Relaxed surfaces of Sc2Ir2O7 (Fd-3m)

Miller indices refer to the conventional cell with roughly a = 10.0 Å. A slab's termination, or an adsorbate's site, needn't be the most stable one. Unless it was free, the lattice is the bulk crystal's, which may come from another functional.

A (111) slab (8 Ir, 28 O and 8 Sc atoms, net moment 7.2 μB), relaxed in RPBE with the first 29 atoms held:
44
Lattice="7.0759 0 0 -3.538 6.1279 0 0 0 25.0105" pbc="T T F"
O 1.769 1.312 6.175
O 0.251 3.94 6.175
O 3.287 3.94 6.175
Ir 0.055 2.075 6.779
Ir 3.483 2.075 6.779
Ir 1.769 5.043 6.779
Sc -1.769 5.107 6.919
O 3.699 0.093 7.346
O 6.915 0.093 7.346
O 5.307 2.878 7.346
O 0.197 2.156 8.75
O 3.341 2.156 8.75
O 1.769 4.879 8.75
O -1.769 5.107 8.91
Sc 0 0 9.632
Sc 3.538 0 9.632
Sc -1.769 3.064 9.632
Ir 1.769 3.064 9.632
O 5.307 1.021 10.354
O 1.769 1.275 10.533
O 0.219 3.959 10.533
O 3.319 3.959 10.533
O -1.769 3.317 11.977
O -3.319 6.001 11.977
O -0.219 6.001 11.977
Ir 1.769 1.021 12.521
Sc 5.307 1.021 12.521
Ir 0 4.085 12.521
Ir 3.538 4.085 12.521
O 0.218 2.169 13.068
O 3.32 2.169 13.068
O 1.769 4.854 13.068
O 1.769 0.743 14.526
O -0.241 4.224 14.526
O 3.779 4.224 14.526
O 5.307 1.021 14.638
Sc 0.062 2.079 15.276
Sc 3.475 2.079 15.276
Sc 1.769 5.034 15.276
Ir -1.769 5.107 15.64
O 1.769 3.064 15.913
O -1.769 3.331 16.372
O -3.307 5.995 16.372
O -0.231 5.995 16.372

A (111) slab with H added as an adsorbate (1 H, 8 Ir, 28 O and 8 Sc atoms, net moment 3.6 μB), relaxed in RPBE with the first 29 atoms held:
45
Lattice="7.0759 0 0 -3.538 6.1279 0 0 0 25.0105" pbc="T T F"
O 1.769 1.312 6.175
O 0.251 3.94 6.175
O 3.287 3.94 6.175
Ir 0.055 2.075 6.779
Ir 3.483 2.075 6.779
Ir 1.769 5.043 6.779
Sc -1.769 5.107 6.919
O 3.699 0.093 7.346
O 6.915 0.093 7.346
O 5.307 2.878 7.346
O 0.197 2.156 8.75
O 3.341 2.156 8.75
O 1.769 4.879 8.75
O -1.769 5.107 8.91
Sc 0 0 9.632
Sc 3.538 0 9.632
Sc -1.769 3.064 9.632
Ir 1.769 3.064 9.632
O 5.307 1.021 10.354
O 1.769 1.275 10.533
O 0.219 3.959 10.533
O 3.319 3.959 10.533
O -1.769 3.317 11.977
O -3.319 6.001 11.977
O -0.219 6.001 11.977
Ir 1.769 1.021 12.521
Sc 5.307 1.021 12.521
Ir 0 4.085 12.521
Ir 3.538 4.085 12.521
O 0.241 2.194 13.058
O 3.315 2.172 13.095
O 1.758 4.823 13.058
O 1.628 0.658 14.473
O -0.255 4.232 14.492
O 3.782 4.389 14.473
O 5.374 0.983 14.56
Sc -0.032 2.169 15.313
Sc 1.644 5.072 15.313
Sc 3.616 1.998 15.45
Ir -1.749 5.095 15.452
O 1.789 3.053 15.878
O -1.771 3.136 16.228
O -0.063 6.094 16.228
O -3.41 6.054 16.474
H -3.275 5.976 17.432

A (111) slab (8 Ir, 28 O and 8 Sc atoms, net moment 1.1 μB), relaxed in RPBE with the first 29 atoms held:
44
Lattice="7.0759 0 0 -3.538 6.1279 0 0 0 25.0105" pbc="T T F"
O 1.769 1.312 6.175
O 0.251 3.94 6.175
O 3.287 3.94 6.175
Ir 0.055 2.075 6.779
Ir 3.483 2.075 6.779
Ir 1.769 5.043 6.779
Sc -1.769 5.107 6.919
O 3.699 0.093 7.346
O 6.915 0.093 7.346
O 5.307 2.878 7.346
O 0.197 2.156 8.75
O 3.341 2.156 8.75
O 1.769 4.879 8.75
O -1.769 5.107 8.91
Sc 0 0 9.632
Sc 3.538 0 9.632
Sc -1.769 3.064 9.632
Ir 1.769 3.064 9.632
O 5.307 1.021 10.354
O 1.769 1.275 10.533
O 0.219 3.959 10.533
O 3.319 3.959 10.533
O -1.769 3.317 11.977
O -3.319 6.001 11.977
O -0.219 6.001 11.977
Ir 1.769 1.021 12.521
Sc 5.307 1.021 12.521
Ir 0 4.085 12.521
Ir 3.538 4.085 12.521
O 3.317 2.17 13.04
O 0.222 2.172 13.053
O 1.768 4.85 13.053
O 1.911 0.683 14.468
O 3.902 4.131 14.468
O -0.309 4.264 14.488
O 5.318 1.015 14.616
Sc 3.471 2.081 15.347
Sc -0.17 2.283 15.393
Sc 1.476 5.133 15.393
Ir -1.828 5.14 15.548
O 1.707 3.1 15.872
O -1.74 3.225 16.334
O -0.125 6.023 16.334
O -3.242 5.957 16.409

A (111) slab with OH added as an adsorbate (1 H, 8 Ir, 29 O and 8 Sc atoms, net moment 6.2 μB), relaxed in RPBE with the first 30 atoms held:
46
Lattice="7.0759 0 0 -3.538 6.1279 0 0 0 25.0105" pbc="T T F"
O -1.769 3.331 6.139
O -3.307 5.995 6.139
O -0.231 5.995 6.139
O 1.769 3.064 6.599
Ir -1.769 5.107 6.871
Sc 0.063 2.079 7.237
Sc 3.475 2.079 7.237
Sc 1.769 5.034 7.237
O 5.307 1.021 7.874
O 1.769 0.743 7.985
O -0.241 4.224 7.985
O 3.779 4.224 7.985
O 0.219 2.169 9.447
O 3.319 2.169 9.447
O 1.769 4.853 9.447
Ir 1.769 1.021 9.99
Sc 5.307 1.021 9.99
Ir 0 4.085 9.99
Ir 3.538 4.085 9.99
O -1.769 3.317 10.533
O -3.319 6.001 10.533
O -0.219 6.001 10.533
O 1.769 1.275 11.977
O 0.219 3.959 11.977
O 3.319 3.959 11.977
O 5.307 1.021 12.157
Sc 0 0 12.879
Sc 3.538 0 12.879
Sc -1.769 3.064 12.879
Ir 1.769 3.064 12.879
O -1.789 5.117 13.587
O 0.211 2.173 13.76
O 3.321 2.155 13.823
O 1.763 4.857 13.763
O 6.841 0.136 15.088
O 3.766 0.018 15.243
O 5.398 2.861 15.241
Sc -1.956 5.216 15.596
Ir 0.113 2.06 15.742
Ir 1.817 4.999 15.747
Ir 3.63 1.991 15.818
O 1.812 1.188 16.248
O 3.419 3.976 16.28
O 0.623 3.726 16.479
O 4.263 1.654 17.655
H 3.714 2.156 18.285

A (111) slab (8 Ir, 28 O and 8 Sc atoms, net moment 7.2 μB), relaxed in RPBE with the first 30 atoms held:
44
Lattice="7.0759 0 0 -3.538 6.1279 0 0 0 25.0105" pbc="T T F"
O -1.769 3.331 6.139
O -3.307 5.995 6.139
O -0.231 5.995 6.139
O 1.769 3.064 6.599
Ir -1.769 5.107 6.871
Sc 0.063 2.079 7.237
Sc 3.475 2.079 7.237
Sc 1.769 5.034 7.237
O 5.307 1.021 7.874
O 1.769 0.743 7.985
O -0.241 4.224 7.985
O 3.779 4.224 7.985
O 0.219 2.169 9.447
O 3.319 2.169 9.447
O 1.769 4.853 9.447
Ir 1.769 1.021 9.99
Sc 5.307 1.021 9.99
Ir 0 4.085 9.99
Ir 3.538 4.085 9.99
O -1.769 3.317 10.533
O -3.319 6.001 10.533
O -0.219 6.001 10.533
O 1.769 1.275 11.977
O 0.219 3.959 11.977
O 3.319 3.959 11.977
O 5.307 1.021 12.157
Sc 0 0 12.879
Sc 3.538 0 12.879
Sc -1.769 3.064 12.879
Ir 1.769 3.064 12.879
O -1.771 5.108 13.557
O 0.197 2.16 13.759
O 3.342 2.156 13.759
O 1.766 4.877 13.759
O 3.693 0.087 15.163
O 6.919 0.09 15.155
O 5.31 2.885 15.162
Sc -1.783 5.115 15.57
Ir 0.058 2.076 15.729
Ir 3.486 2.072 15.728
Ir 1.77 5.039 15.729
O 1.77 1.31 16.331
O 0.262 3.934 16.332
O 3.289 3.939 16.331

A (111) slab with N added as an adsorbate (8 Ir, 1 N, 28 O and 8 Sc atoms, net moment 6.1 μB), relaxed in RPBE with the first 30 atoms held:
45
Lattice="7.0759 0 0 -3.538 6.1279 0 0 0 25.0105" pbc="T T F"
O -1.769 3.331 6.139
O -3.307 5.995 6.139
O -0.231 5.995 6.139
O 1.769 3.064 6.599
Ir -1.769 5.107 6.871
Sc 0.063 2.079 7.237
Sc 3.475 2.079 7.237
Sc 1.769 5.034 7.237
O 5.307 1.021 7.874
O 1.769 0.743 7.985
O -0.241 4.224 7.985
O 3.779 4.224 7.985
O 0.219 2.169 9.447
O 3.319 2.169 9.447
O 1.769 4.853 9.447
Ir 1.769 1.021 9.99
Sc 5.307 1.021 9.99
Ir 0 4.085 9.99
Ir 3.538 4.085 9.99
O -1.769 3.317 10.533
O -3.319 6.001 10.533
O -0.219 6.001 10.533
O 1.769 1.275 11.977
O 0.219 3.959 11.977
O 3.319 3.959 11.977
O 5.307 1.021 12.157
Sc 0 0 12.879
Sc 3.538 0 12.879
Sc -1.769 3.064 12.879
Ir 1.769 3.064 12.879
O -1.797 5.091 13.574
O 0.218 2.168 13.732
O 3.319 2.244 13.849
O 1.834 4.817 13.849
O 3.687 0.086 15.004
O -0.113 0.197 15.174
O -1.655 2.867 15.174
Sc -1.914 5.023 15.642
Ir 0.227 2.174 15.685
Ir 3.723 1.917 15.873
Ir 1.753 5.329 15.873
O 1.859 1.293 16.341
O 0.281 4.027 16.341
O 3.448 4.033 16.362
N 4.755 0.703 16.887

A (111) slab with N added as an adsorbate (8 Ir, 1 N, 28 O and 8 Sc atoms, net moment 6.2 μB), relaxed in RPBE with the first 30 atoms held:
45
Lattice="7.0759 0 0 -3.538 6.1279 0 0 0 25.0105" pbc="T T F"
O -1.769 3.331 6.139
O -3.307 5.995 6.139
O -0.231 5.995 6.139
O 1.769 3.064 6.599
Ir -1.769 5.107 6.871
Sc 0.063 2.079 7.237
Sc 3.475 2.079 7.237
Sc 1.769 5.034 7.237
O 5.307 1.021 7.874
O 1.769 0.743 7.985
O -0.241 4.224 7.985
O 3.779 4.224 7.985
O 0.219 2.169 9.447
O 3.319 2.169 9.447
O 1.769 4.853 9.447
Ir 1.769 1.021 9.99
Sc 5.307 1.021 9.99
Ir 0 4.085 9.99
Ir 3.538 4.085 9.99
O -1.769 3.317 10.533
O -3.319 6.001 10.533
O -0.219 6.001 10.533
O 1.769 1.275 11.977
O 0.219 3.959 11.977
O 3.319 3.959 11.977
O 5.307 1.021 12.157
Sc 0 0 12.879
Sc 3.538 0 12.879
Sc -1.769 3.064 12.879
Ir 1.769 3.064 12.879
O -1.769 5.101 13.566
O 0.209 2.145 13.748
O 3.329 2.145 13.748
O 1.769 4.875 13.847
O 5.307 2.859 15.088
O 3.649 0.16 15.211
O 6.965 0.16 15.21
Sc -1.77 4.939 15.573
Ir 0.076 2.135 15.722
Ir 3.462 2.135 15.722
Ir 1.768 5.251 15.927
O 0.173 4.039 16.276
O 3.365 4.039 16.278
O 1.769 1.596 16.447
N 5.308 0.04 17.345

A (111) slab with N added as an adsorbate (8 Ir, 1 N, 28 O and 8 Sc atoms, net moment 6.1 μB), relaxed in RPBE with the first 30 atoms held:
45
Lattice="7.0759 0 0 -3.538 6.1279 0 0 0 25.0105" pbc="T T F"
O -1.769 3.331 6.139
O -3.307 5.995 6.139
O -0.231 5.995 6.139
O 1.769 3.064 6.599
Ir -1.769 5.107 6.871
Sc 0.063 2.079 7.237
Sc 3.475 2.079 7.237
Sc 1.769 5.034 7.237
O 5.307 1.021 7.874
O 1.769 0.743 7.985
O -0.241 4.224 7.985
O 3.779 4.224 7.985
O 0.219 2.169 9.447
O 3.319 2.169 9.447
O 1.769 4.853 9.447
Ir 1.769 1.021 9.99
Sc 5.307 1.021 9.99
Ir 0 4.085 9.99
Ir 3.538 4.085 9.99
O -1.769 3.317 10.533
O -3.319 6.001 10.533
O -0.219 6.001 10.533
O 1.769 1.275 11.977
O 0.219 3.959 11.977
O 3.319 3.959 11.977
O 5.307 1.021 12.157
Sc 0 0 12.879
Sc 3.538 0 12.879
Sc -1.769 3.064 12.879
Ir 1.769 3.064 12.879
O -1.769 5.083 13.582
O 0.239 2.163 13.761
O 3.299 2.163 13.761
O 1.769 4.873 13.755
O 3.741 0.13 15.128
O 6.873 0.13 15.128
O 5.307 2.823 15.111
Sc -1.769 4.872 15.638
Ir 0.065 2.075 15.739
Ir 3.473 2.075 15.739
Ir 1.769 5.097 15.718
N 1.769 1.465 16.31
O 0.204 3.985 16.31
O 3.334 3.985 16.31
O 1.769 0.436 17.132

A (111) slab (8 Ir, 28 O and 8 Sc atoms, net moment 5.1 μB), relaxed in RPBE with the first 30 atoms held:
44
Lattice="7.0759 0 0 -3.538 6.1279 0 0 0 25.0105" pbc="T T F"
O -1.769 3.331 6.139
O -3.307 5.995 6.139
O -0.231 5.995 6.139
O 1.769 3.064 6.599
Ir -1.769 5.107 6.871
Sc 0.063 2.079 7.237
Sc 3.475 2.079 7.237
Sc 1.769 5.034 7.237
O 5.307 1.021 7.874
O 1.769 0.743 7.985
O -0.241 4.224 7.985
O 3.779 4.224 7.985
O 0.219 2.169 9.447
O 3.319 2.169 9.447
O 1.769 4.853 9.447
Ir 1.769 1.021 9.99
Sc 5.307 1.021 9.99
Ir 0 4.085 9.99
Ir 3.538 4.085 9.99
O -1.769 3.317 10.533
O -3.319 6.001 10.533
O -0.219 6.001 10.533
O 1.769 1.275 11.977
O 0.219 3.959 11.977
O 3.319 3.959 11.977
O 5.307 1.021 12.157
Sc 0 0 12.879
Sc 3.538 0 12.879
Sc -1.769 3.064 12.879
Ir 1.769 3.064 12.879
O -1.769 5.059 13.554
O 1.769 4.911 13.734
O 0.145 2.208 13.759
O 3.393 2.208 13.759
O 3.615 0.1 15.135
O 6.999 0.1 15.135
O 5.307 2.807 15.324
Sc -1.769 5.062 15.584
Ir 0.196 2.082 15.725
Ir 3.342 2.082 15.725
Ir 1.769 5.088 15.684
O 0.265 3.979 16.25
O 3.273 3.979 16.25
O 1.769 1.19 16.567

A (111) slab (8 Ir, 28 O and 8 Sc atoms, net moment 7.2 μB), relaxed in RPBE with the first 22 atoms held:
44
Lattice="7.0759 0 0 -3.538 6.1279 0 0 0 25.0105" pbc="T T F"
O 1.769 1.312 6.175
O 0.251 3.94 6.175
O 3.287 3.94 6.175
Ir 0.055 2.075 6.779
Ir 3.483 2.075 6.779
Ir 1.769 5.043 6.779
Sc -1.769 5.107 6.919
O 3.699 0.093 7.346
O 6.915 0.093 7.346
O 5.307 2.878 7.346
O 0.197 2.156 8.75
O 3.341 2.156 8.75
O 1.769 4.879 8.75
O -1.769 5.107 8.91
Sc 0 0 9.632
Sc 3.538 0 9.632
Sc -1.769 3.064 9.632
Ir 1.769 3.064 9.632
O 5.307 1.021 10.354
O 1.769 1.275 10.533
O 0.219 3.959 10.533
O 3.319 3.959 10.533
O -1.769 3.319 11.965
O -3.317 6 11.965
O -0.221 6 11.965
Ir 1.769 1.003 12.525
Ir -0.016 4.094 12.525
Ir 3.554 4.094 12.525
Sc 5.307 1.021 12.551
O 0.215 2.167 13.079
O 3.323 2.167 13.079
O 1.769 4.859 13.079
O 1.769 0.736 14.531
O -0.247 4.228 14.531
O 3.785 4.228 14.531
O 5.307 1.021 14.65
Sc 0.065 2.08 15.277
Sc 3.473 2.08 15.277
Sc 1.769 5.031 15.277
Ir -1.769 5.107 15.653
O 1.769 3.064 15.916
O -1.769 3.332 16.384
O -3.306 5.994 16.384
O -0.232 5.994 16.384

A (111) slab with O added as an adsorbate (8 Ir, 29 O and 8 Sc atoms, net moment 3.6 μB), relaxed in RPBE with the first 22 atoms held:
45
Lattice="7.0759 0 0 -3.538 6.1279 0 0 0 25.0105" pbc="T T F"
O -1.769 3.331 6.139
O -3.307 5.995 6.139
O -0.231 5.995 6.139
O 1.769 3.064 6.599
Ir -1.769 5.107 6.871
Sc 0.063 2.079 7.237
Sc 3.475 2.079 7.237
Sc 1.769 5.034 7.237
O 5.307 1.021 7.874
O 1.769 0.743 7.985
O -0.241 4.224 7.985
O 3.779 4.224 7.985
O 0.219 2.169 9.447
O 3.319 2.169 9.447
O 1.769 4.853 9.447
Ir 1.769 1.021 9.99
Sc 5.307 1.021 9.99
Ir 0 4.085 9.99
Ir 3.538 4.085 9.99
O -1.769 3.317 10.533
O -3.319 6.001 10.533
O -0.219 6.001 10.533
O 1.769 1.284 11.972
O 0.227 3.974 11.988
O 3.311 3.974 11.988
O 5.307 1.019 12.167
Sc -1.769 3.069 12.764
Ir 1.769 3.074 12.902
Sc 0.043 6.1 12.891
Sc 3.495 6.1 12.891
O -1.769 5.079 13.566
O 0.233 2.149 13.762
O 3.305 2.149 13.762
O 1.769 4.894 13.841
O 5.307 2.77 15.061
O 3.665 0.194 15.25
O 6.949 0.194 15.25
Sc -1.769 4.867 15.572
Ir 0.067 2.153 15.735
Ir 3.471 2.153 15.735
Ir 1.769 5.251 15.891
O 0.131 4.054 16.265
O 3.407 4.054 16.265
O 1.769 1.787 16.465
O 1.769 5.907 17.558

A (111) slab (8 Ir, 28 O and 8 Sc atoms, net moment 5.5 μB), relaxed in RPBE with the first 22 atoms held:
44
Lattice="7.0759 0 0 -3.538 6.1279 0 0 0 25.0105" pbc="T T F"
O -1.769 3.331 6.139
O -3.307 5.995 6.139
O -0.231 5.995 6.139
O 1.769 3.064 6.599
Ir -1.769 5.107 6.871
Sc 0.063 2.079 7.237
Sc 3.475 2.079 7.237
Sc 1.769 5.034 7.237
O 5.307 1.021 7.874
O 1.769 0.743 7.985
O -0.241 4.224 7.985
O 3.779 4.224 7.985
O 0.219 2.169 9.447
O 3.319 2.169 9.447
O 1.769 4.853 9.447
Ir 1.769 1.021 9.99
Sc 5.307 1.021 9.99
Ir 0 4.085 9.99
Ir 3.538 4.085 9.99
O -1.769 3.317 10.533
O -3.319 6.001 10.533
O -0.219 6.001 10.533
O 1.769 1.274 12.002
O 0.221 3.963 11.986
O 3.317 3.963 11.986
O 5.307 1.017 12.162
Sc 5.307 3.061 12.758
Sc 0.004 0.021 12.866
Sc 3.534 0.021 12.866
Ir 1.769 3.077 12.924
O -1.769 5.059 13.548
O 0.203 2.172 13.775
O 3.335 2.172 13.775
O 1.769 4.904 13.782
O 5.307 2.758 15.116
O 3.651 0.125 15.19
O 6.963 0.125 15.19
Sc -1.769 4.858 15.543
Ir 1.769 5.114 15.742
Ir 0.06 2.085 15.761
Ir 3.478 2.085 15.761
O 0.192 3.989 16.308
O 3.346 3.989 16.308
O 1.769 1.65 16.479

A (111) slab with O2H added as an adsorbate (1 H, 8 Ir, 30 O and 8 Sc atoms, net moment 5.7 μB), relaxed in RPBE with the first 22 atoms held:
47
Lattice="7.0759 0 0 -3.538 6.1279 0 0 0 25.0105" pbc="T T F"
O -1.769 3.331 6.139
O -3.307 5.995 6.139
O -0.231 5.995 6.139
O 1.769 3.064 6.599
Ir -1.769 5.107 6.871
Sc 0.063 2.079 7.237
Sc 3.475 2.079 7.237
Sc 1.769 5.034 7.237
O 5.307 1.021 7.874
O 1.769 0.743 7.985
O -0.241 4.224 7.985
O 3.779 4.224 7.985
O 0.219 2.169 9.447
O 3.319 2.169 9.447
O 1.769 4.853 9.447
Ir 1.769 1.021 9.99
Sc 5.307 1.021 9.99
Ir 0 4.085 9.99
Ir 3.538 4.085 9.99
O -1.769 3.317 10.533
O -3.319 6.001 10.533
O -0.219 6.001 10.533
O 0.343 4.046 11.921
O 1.767 1.257 11.992
O 3.323 3.96 12.021
O 5.293 1.002 12.173
Sc 0.002 6.066 12.765
Sc 3.532 6.114 12.819
Ir 1.757 3.065 12.905
Sc 5.092 2.965 13.01
O -1.741 5.085 13.585
O 0.145 2.223 13.712
O 1.647 4.85 13.834
O 3.301 2.102 13.861
O 6.913 0.125 15.112
O 5.346 2.826 15.226
O 3.74 0.117 15.441
Sc -1.777 5.19 15.596
Ir 0.114 2.066 15.653
Ir 1.817 5.097 15.811
Ir 3.601 2.047 15.949
O 3.404 3.966 16.042
O 0.318 3.924 16.164
O 1.766 1.26 16.283
O 4.109 1.796 17.641
O 2.172 5.633 17.648
H 5.166 0.298 17.868

A (111) slab with O2H added as an adsorbate (1 H, 8 Ir, 30 O and 8 Sc atoms, net moment 4.6 μB), relaxed in RPBE with the first 22 atoms held:
47
Lattice="7.0759 0 0 -3.538 6.1279 0 0 0 25.0105" pbc="T T F"
O -1.769 3.331 6.139
O -3.307 5.995 6.139
O -0.231 5.995 6.139
O 1.769 3.064 6.599
Ir -1.769 5.107 6.871
Sc 0.063 2.079 7.237
Sc 3.475 2.079 7.237
Sc 1.769 5.034 7.237
O 5.307 1.021 7.874
O 1.769 0.743 7.985
O -0.241 4.224 7.985
O 3.779 4.224 7.985
O 0.219 2.169 9.447
O 3.319 2.169 9.447
O 1.769 4.853 9.447
Ir 1.769 1.021 9.99
Sc 5.307 1.021 9.99
Ir 0 4.085 9.99
Ir 3.538 4.085 9.99
O -1.769 3.317 10.533
O -3.319 6.001 10.533
O -0.219 6.001 10.533
O 1.787 1.274 11.989
O 0.203 3.941 11.991
O 3.339 3.942 11.996
O 5.306 1.038 12.168
Sc -1.734 3.087 12.808
Sc 3.526 6.115 12.771
Sc 3.529 0.078 12.897
Ir 1.78 3.059 12.919
O -1.796 5.131 13.563
O 0.221 2.175 13.772
O 1.77 4.858 13.764
O 3.308 2.128 13.851
O 6.819 0.148 15.081
O 3.762 0.018 15.222
O 5.391 2.885 15.26
Sc -1.981 5.224 15.56
Ir 0.106 2.065 15.739
Ir 1.813 5.014 15.747
Ir 3.631 1.995 15.831
O 1.811 1.19 16.222
O 3.418 3.998 16.339
O 0.626 3.731 16.477
O 4.244 1.663 17.625
H 3.271 3.205 18.196
O 3.668 2.454 18.7

A (111) slab with O added as an adsorbate (8 Ir, 29 O and 8 Sc atoms, net moment 4 μB), relaxed in RPBE with the first 30 atoms held:
45
Lattice="7.0759 0 0 -3.538 6.1279 0 0 0 25.0105" pbc="T T F"
O -1.769 3.331 6.139
O -3.307 5.995 6.139
O -0.231 5.995 6.139
O 1.769 3.064 6.599
Ir -1.769 5.107 6.871
Sc 0.063 2.079 7.237
Sc 3.475 2.079 7.237
Sc 1.769 5.034 7.237
O 5.307 1.021 7.874
O 1.769 0.743 7.985
O -0.241 4.224 7.985
O 3.779 4.224 7.985
O 0.219 2.169 9.447
O 3.319 2.169 9.447
O 1.769 4.853 9.447
Ir 1.769 1.021 9.99
Sc 5.307 1.021 9.99
Ir 0 4.085 9.99
Ir 3.538 4.085 9.99
O -1.769 3.317 10.533
O -3.319 6.001 10.533
O -0.219 6.001 10.533
O 1.769 1.275 11.977
O 0.219 3.959 11.977
O 3.319 3.959 11.977
O 5.307 1.021 12.157
Sc 0 0 12.879
Sc 3.538 0 12.879
Sc -1.769 3.064 12.879
Ir 1.769 3.064 12.879
O -1.769 5.089 13.581
O 0.219 2.157 13.759
O 3.319 2.157 13.759
O 1.769 4.87 13.839
O 5.307 2.794 15.078
O 3.658 0.192 15.243
O 6.955 0.193 15.243
Sc -1.769 4.898 15.599
Ir 0.07 2.151 15.736
Ir 3.467 2.151 15.737
Ir 1.769 5.246 15.874
O 0.137 4.054 16.263
O 3.401 4.054 16.263
O 1.769 1.76 16.466
O 1.769 5.921 17.535

A (111) slab with CO added as an adsorbate (1 C, 8 Ir, 29 O and 8 Sc atoms, net moment 5.5 μB), relaxed in RPBE with the first 30 atoms held:
46
Lattice="7.0759 0 0 -3.538 6.1279 0 0 0 25.0105" pbc="T T F"
O -1.769 3.331 6.139
O -3.307 5.995 6.139
O -0.231 5.995 6.139
O 1.769 3.064 6.599
Ir -1.769 5.107 6.871
Sc 0.063 2.079 7.237
Sc 3.475 2.079 7.237
Sc 1.769 5.034 7.237
O 5.307 1.021 7.874
O 1.769 0.743 7.985
O -0.241 4.224 7.985
O 3.779 4.224 7.985
O 0.219 2.169 9.447
O 3.319 2.169 9.447
O 1.769 4.853 9.447
Ir 1.769 1.021 9.99
Sc 5.307 1.021 9.99
Ir 0 4.085 9.99
Ir 3.538 4.085 9.99
O -1.769 3.317 10.533
O -3.319 6.001 10.533
O -0.219 6.001 10.533
O 1.769 1.275 11.977
O 0.219 3.959 11.977
O 3.319 3.959 11.977
O 5.307 1.021 12.157
Sc 0 0 12.879
Sc 3.538 0 12.879
Sc -1.769 3.064 12.879
Ir 1.769 3.064 12.879
O -1.784 5.116 13.572
O 3.356 2.148 13.84
O 0.195 2.192 13.753
O 1.737 4.863 13.753
O 6.843 0.135 15.05
O -1.645 2.875 15.259
O 0.226 6.116 15.258
Sc -1.941 5.205 15.587
Ir 0.154 2.034 15.735
Ir 1.852 4.978 15.735
Ir 3.672 1.965 15.908
O 1.789 1.116 16.324
O 3.466 4.02 16.324
O 0.707 3.677 16.477
C 4.141 1.697 17.669
O 4.445 1.524 18.778

A (111) slab with Cl added as an adsorbate (1 Cl, 8 Ir, 28 O and 8 Sc atoms, net moment 6 μB), relaxed in RPBE with the first 30 atoms held:
45
Lattice="7.0759 0 0 -3.538 6.1279 0 0 0 25.0105" pbc="T T F"
O -1.769 3.331 6.139
O -3.307 5.995 6.139
O -0.231 5.995 6.139
O 1.769 3.064 6.599
Ir -1.769 5.107 6.871
Sc 0.063 2.079 7.237
Sc 3.475 2.079 7.237
Sc 1.769 5.034 7.237
O 5.307 1.021 7.874
O 1.769 0.743 7.985
O -0.241 4.224 7.985
O 3.779 4.224 7.985
O 0.219 2.169 9.447
O 3.319 2.169 9.447
O 1.769 4.853 9.447
Ir 1.769 1.021 9.99
Sc 5.307 1.021 9.99
Ir 0 4.085 9.99
Ir 3.538 4.085 9.99
O -1.769 3.317 10.533
O -3.319 6.001 10.533
O -0.219 6.001 10.533
O 1.769 1.275 11.977
O 0.219 3.959 11.977
O 3.319 3.959 11.977
O 5.307 1.021 12.157
Sc 0 0 12.879
Sc 3.538 0 12.879
Sc -1.769 3.064 12.879
Ir 1.769 3.064 12.879
O -1.768 5.081 13.593
O 0.223 2.178 13.769
O 3.315 2.178 13.771
O 1.769 4.852 13.814
O 5.308 2.784 15.099
O 3.684 0.182 15.215
O 6.931 0.182 15.213
Sc -1.766 4.875 15.609
Ir 0.071 2.117 15.744
Ir 3.47 2.119 15.746
Ir 1.77 5.204 15.799
O 0.172 4.027 16.235
O 3.371 4.027 16.238
O 1.77 1.69 16.462
Cl 5.309 0.051 17.933

A (111) slab with H added as an adsorbate (1 H, 8 Ir, 28 O and 8 Sc atoms, net moment 3.6 μB), relaxed in RPBE with the first 22 atoms held:
45
Lattice="7.0759 0 0 -3.538 6.1279 0 0 0 25.0105" pbc="T T F"
O 1.769 1.312 6.175
O 0.251 3.94 6.175
O 3.287 3.94 6.175
Ir 0.055 2.075 6.779
Ir 3.483 2.075 6.779
Ir 1.769 5.043 6.779
Sc -1.769 5.107 6.919
O 3.699 0.093 7.346
O 6.915 0.093 7.346
O 5.307 2.878 7.346
O 0.197 2.156 8.75
O 3.341 2.156 8.75
O 1.769 4.879 8.75
O -1.769 5.107 8.91
Sc 0 0 9.632
Sc 3.538 0 9.632
Sc -1.769 3.064 9.632
Ir 1.769 3.064 9.632
O 5.307 1.021 10.354
O 1.769 1.275 10.533
O 0.219 3.959 10.533
O 3.319 3.959 10.533
O -1.782 3.338 11.977
O -3.31 5.996 11.981
O -0.244 6.002 11.977
Ir -0.021 4.097 12.501
Ir 1.757 1.007 12.556
Sc 5.294 1.029 12.561
Ir 3.544 4.102 12.556
O 0.218 2.196 13.061
O 3.315 2.171 13.136
O 1.745 4.841 13.061
O 1.604 0.663 14.499
O -0.279 4.247 14.481
O 3.766 4.407 14.499
O 5.368 0.986 14.583
Sc -0.048 2.188 15.322
Sc 1.619 5.075 15.322
Sc 3.609 2.002 15.472
Ir -1.764 5.104 15.467
O 1.771 3.063 15.888
O -1.78 3.139 16.24
O -0.071 6.099 16.24
O -3.413 6.056 16.501
H -3.275 5.976 17.459

A (111) slab (8 Ir, 28 O and 8 Sc atoms, net moment 6 μB), relaxed in RPBE with the first 22 atoms held:
44
Lattice="7.0759 0 0 -3.538 6.1279 0 0 0 25.0105" pbc="T T F"
O 1.769 1.312 6.175
O 0.251 3.94 6.175
O 3.287 3.94 6.175
Ir 0.055 2.075 6.779
Ir 3.483 2.075 6.779
Ir 1.769 5.043 6.779
Sc -1.769 5.107 6.919
O 3.699 0.093 7.346
O 6.915 0.093 7.346
O 5.307 2.878 7.346
O 0.197 2.156 8.75
O 3.341 2.156 8.75
O 1.769 4.879 8.75
O -1.769 5.107 8.91
Sc 0 0 9.632
Sc 3.538 0 9.632
Sc -1.769 3.064 9.632
Ir 1.769 3.064 9.632
O 5.307 1.021 10.354
O 1.769 1.275 10.533
O 0.219 3.959 10.533
O 3.319 3.959 10.533
O -1.776 3.341 11.965
O -3.3 5.991 11.981
O -0.243 5.996 11.965
Ir -0.016 4.095 12.491
Ir 1.774 1.006 12.552
Sc 5.353 0.995 12.574
Ir 3.554 4.089 12.552
O 0.224 2.187 13.049
O 1.756 4.841 13.049
O 3.325 2.166 13.127
O 1.718 0.721 14.539
O -0.292 4.254 14.48
O 3.773 4.28 14.539
O 5.377 0.981 14.628
Sc -0.08 2.256 15.32
Sc 1.544 5.069 15.32
Sc 3.491 2.07 15.377
Ir -1.796 5.122 15.601
O 1.733 3.085 15.906
O -1.738 3.198 16.287
O -0.1 6.034 16.287
O -3.139 5.898 16.584
